Relaxed crystal structures

Ta2OTe4Br10 (P-1), relaxed in r2SCAN+D4:
{"group": "P-1", "cell": {"a": 7.008, "b": 8.762, "c": 9.274, "alpha": 97.65, "beta": 87.58, "gamma": 105.72}, "sites": [["Ta", "2i", 0.0103, 0.8585, 0.1333], ["O", "1a", 0, 0, 0], ["Te", "2i", 0.321, 0.4027, 0.3416], ["Te", "2i", 0.421, 0.6923, 0.5048], ["Br", "2i", 0.0243, 0.6601, 0.3217], ["Br", "2i", 0.1205, 0.9735, 0.665], ["Br", "2i", 0.1637, 0.6983, 0.9471], ["Br", "2i", 0.3322, 0.3046, 0.9265], ["Br", "2i", 0.3621, 0.023, 0.2128]]}

AlTeBr7 (P213), relaxed in r2SCAN+D4:
{"group": "P2_13", "cell": {"a": 11.068}, "sites": [["Te", "4a", 0.2364, 0.2364, 0.2364], ["Al", "4a", 0.9142, 0.9142, 0.9142], ["Br", "4a", 0.7965, 0.7965, 0.7965], ["Br", "12b", 0.102, 0.829, 0.9568], ["Br", "12b", 0.1052, 0.3264, 0.0747]]}

AlTeBr3Cl4 (P213), relaxed in r2SCAN+D4:
{"group": "P2_13", "cell": {"a": 10.708}, "sites": [["Te", "4a", 0.2392, 0.2392, 0.2392], ["Al", "4a", 0.9216, 0.9216, 0.9216], ["Cl", "4a", 0.8084, 0.8084, 0.8084], ["Cl", "12b", 0.1024, 0.8387, 0.9583], ["Br", "12b", 0.1106, 0.3307, 0.0681]]}

AlTeBr3Cl4 (P213), relaxed in HSE06+D3:
{"group": "P2_13", "cell": {"a": 10.577}, "sites": [["Te", "4a", 0.2385, 0.2385, 0.2385], ["Al", "4a", 0.9219, 0.9219, 0.9219], ["Cl", "4a", 0.8075, 0.8075, 0.8075], ["Cl", "12b", 0.1039, 0.8378, 0.9599], ["Br", "12b", 0.1102, 0.3291, 0.0653]]}

AlTeBr3Cl4 (P3), relaxed in r2SCAN+D4:
{"group": "P3", "cell": {"a": 7.486, "c": 6.306}, "sites": [["Te", "1b", "1/3", "2/3", 0.325], ["Al", "1c", "2/3", "1/3", 0.9324], ["Cl", "1c", "2/3", "1/3", 0.5972], ["Cl", "3d", 0.643, 0.5928, 0.0468], ["Br", "3d", 0.1351, 0.7947, 0.5213]]}

AlTeBr3Cl4 (P-3), relaxed in r2SCAN+D4:
{"group": "P-3", "cell": {"a": 6.605, "c": 15.027}, "sites": [["Te", "2d", "1/3", "2/3", 0.3032], ["Al", "2d", "2/3", "1/3", 0.1358], ["Cl", "2d", "2/3", "1/3", 0.997], ["Cl", "6g", 0.6964, 0.6542, 0.1888], ["Br", "6g", 0.0197, 0.6804, 0.3922]]}

AlTeBr3Cl4 (P63mc), relaxed in r2SCAN+D4:
{"group": "P6_3mc", "cell": {"a": 7.573, "c": 12.876}, "sites": [["Al", "2b", "1/3", "2/3", 0], ["Te", "2b", "1/3", "2/3", 0.4168], ["Br", "6c", 0.1698, 0.8302, 0.3198], ["Cl", "2b", "1/3", "2/3", 0.8368], ["Cl", "6c", 0.4861, 0.5139, 0.0648]]}

AlTeBr3Cl4 (R3m), relaxed in r2SCAN+D4:
{"group": "R3m", "cell": {"a": 7.678, "c": 18.504}, "sites": [["Te", "3a", 0, 0, 0.102], ["Al", "3a", 0, 0, 0.7146], ["Cl", "3a", 0, 0, 0.828], ["Cl", "9b", 0.8166, 0.1834, 0.0017], ["Br", "9b", 0.1599, 0.8401, 0.1706]]}

AlTeBr3Cl4 (R3), relaxed in r2SCAN+D4:
{"group": "R3", "cell": {"a": 9.98, "c": 10.042}, "sites": [["Te", "3a", 0, 0, 0.452], ["Al", "3a", 0, 0, 0.7872], ["Cl", "3a", 0, 0, -0.0033], ["Cl", "9b", 0.7811, 0.8319, 0.6998], ["Br", "9b", 0.2431, 0.1787, 0.3354]]}

AlTeBr3Cl4 (R3), relaxed in r2SCAN+D4:
{"group": "R3", "cell": {"a": 6.564, "c": 27.58}, "sites": [["Te", "3a", 0, 0, 0], ["Al", "3a", 0, 0, 0.2381], ["Cl", "3a", 0, 0, 0.1619], ["Cl", "9b", 0.3564, 0.988, 0.9318], ["Br", "9b", 0.6793, 0.0084, 0.0465]]}

GaTeBr3Cl4 (P3), relaxed in r2SCAN+D4:
{"group": "P3", "cell": {"a": 6.612, "c": 8.858}, "sites": [["Te", "1b", "1/3", "2/3", 0.325], ["Ga", "1c", "2/3", "1/3", 0.031], ["Cl", "1c", "2/3", "1/3", 0.7892], ["Cl", "3d", 0.6935, 0.6598, 0.1154], ["Br", "3d", 0.0179, 0.6771, 0.4717]]}

AuTeBr7 (Cm), relaxed in r2SCAN+D4:
{"group": "Cm", "cell": {"a": 13.701, "b": 7.38, "c": 6.964, "beta": 83.21}, "sites": [["Te", "2a", 0.0137, 0, 0.305], ["Au", "2a", 0.721, 0, 1.0265], ["Br", "2a", 0.1767, 0, 0.4275], ["Br", "4b", 0.946, 0.2486, 0.529], ["Br", "4b", 0.0973, 0.2672, -0.0195], ["Br", "4b", 0.3448, 0.2691, 1.0548]]}

GaTeBr3Cl4 (P213), relaxed in r2SCAN+D4:
{"group": "P2_13", "cell": {"a": 10.725}, "sites": [["Te", "4a", 0.2397, 0.2397, 0.2397], ["Ga", "4a", 0.9209, 0.9209, 0.9209], ["Cl", "4a", 0.806, 0.806, 0.806], ["Cl", "12b", 0.1048, 0.8373, 0.9595], ["Br", "12b", 0.112, 0.3311, 0.0682]]}

GaTeBr3Cl4 (Cm), relaxed in r2SCAN+D4:
{"group": "Cm", "cell": {"a": 12.348, "b": 7.851, "c": 8.199, "beta": 129.49}, "sites": [["Ga", "2a", 0, 0, 0], ["Te", "2a", 0.4242, 0, 0.6702], ["Br", "2a", 0.6662, 0, 0.0143], ["Br", "4b", 0.4531, 0.2305, 0.4936], ["Cl", "2a", 0.0934, 0, 0.3365], ["Cl", "2a", 0.1622, 0, 0.976], ["Cl", "4b", 0.3599, 0.2765, 0.8557]]}
